Trigonal Ag2HfSeO6 from first principles

This crystal was derived from Ag2HfTeO6 (R3; itself a constructed crystal) by replacing Te by Se.

VASP relaxed the cell in HSE06, with PBE PAW potentials (O, Se, Ag, Hf_pv), a 520 eV cutoff, Gaussian smearing of 0.02 eV, 25% exact exchange screened at 0.2 1/Å, and energies, forces and stresses corrected to twice the k-points along each axis by r2SCAN's change. A copy was also relaxed with r2SCAN (VASP), the machine-learned potential SevenNet-l3i5 and TPSS (VASP).

Computing times, on virtual CPUs of a shared Intel Xeon server
Method | k-points | One run
HSE06 (VASP) | 3×3×3 | 7.4 min on 16 CPUs
r2SCAN (VASP) | 5×5×5 | 3.8 min on 1 CPU
TPSS (VASP) | 5×5×5 | 4.9 min on 1 CPU
r2SCANh (VASP) | 3×3×3 | 4.9 min on 8 CPUs
SevenNet-l3i5 | n/a | under 1 s on 1 CPU
One run is the wall time to compute the 10-atom cell from scratch, at fixed geometry with those k-points, plus any analysis of its bands, orbitals and charges, which differs between methods. Semilocal runs correct the energies, forces and stresses of HSE06 (VASP) for a coarse k-mesh, and a single run's time leaves them out.

A machine-learned potential finds that this structure, once disturbed, distorts and gains at least 15 meV per atom. Optical values are for the mean permittivity over polarisations, from direct transitions, broadened by 0.1 eV or more, and lack excitons, local fields and phonons. They have a k-mesh of their own (8×8×8), which can leave them a few per cent off. For HSE06 they come from its own bands, often on a coarser mesh. The onset of absorption is not the band gap. In tests on known crystals, it was typically 23% too low in PBEsol and 8% too low in r2SCAN, but 9% too high with the hybrid HSE06. In tests on transparent crystals, the index at 589 nm was typically 11% too high in PBEsol and 6% too high in r2SCAN, and 3 or 4% off with the hybrid HSE06. The HSE06 k-mesh is coarse, which can put its gap about 0.05 eV off.

The crystal is trigonal (R3). Its primitive cell in extended XYZ format, in Å:
10
Lattice="2.6327 1.52 5.4963 -2.6327 1.52 5.4963 0 -3.04 5.4963" pbc="T T T"
O -1.809 0.315 7.77
O 1.177 1.41 7.77
O 0.632 -1.724 7.77
O 1.723 0.338 9.846
O -0.569 -1.661 9.846
O -1.154 1.323 9.846
Ag 0 0 0.067
Ag 0 0 12.024
Se 0 0 3.361
Hf 0 0 8.7

Hf has 6 O at 2.06 to 2.10 Å; Se has 6 O at 1.79 to 1.82 Å.

Property | HSE06 | r2SCAN | SevenNet-l3i5 | TPSS
Band gap (eV) | 2.03 | 0.61 | n/a | 0.14
Formation energy (eV/atom) | −1.301 | −1.402 | n/a | −1.195
Volume per atom (Å³) | 13.20 | 13.00 | 13.62 | 13.21
Onset of strong absorption (10 per μm), in eV | 4.03 | 2.28 | n/a | n/a
Reflectance at 589 nm (%) | 11.4 | 18.6 | n/a | n/a
Refractive index at 589 nm | 2.02 | 2.46 | n/a | n/a

In HSE06 the gap is indirect.

At 0 K, SevenNet-l3i5 finds it unstable against strain.